Relaxed surfaces of MoAlP (P4/nmm)

Miller indices refer to the conventional cell with roughly a = 3.2 Å, c = 8.2 Å. A slab's termination, or an adsorbate's site, needn't be the most stable one. Unless it was free, the lattice is the bulk crystal's, which may come from another functional.

A (001) slab (4 Al, 4 Mo and 4 P atoms), relaxed in r2SCAN:
12
Lattice="3.2102 0 0 0 3.2102 0 0 0 29.331" pbc="T T F"
P 0.803 0.803 7.37
Mo 2.408 2.408 8.414
Al 0.803 0.803 9.895
Al 2.408 2.408 11.28
Mo 0.803 0.803 12.853
P 2.408 2.408 13.895
P 0.803 0.803 15.436
Mo 2.408 2.408 16.478
Al 0.803 0.803 18.051
Al 2.408 2.408 19.436
Mo 0.803 0.803 20.917
P 2.408 2.408 21.961
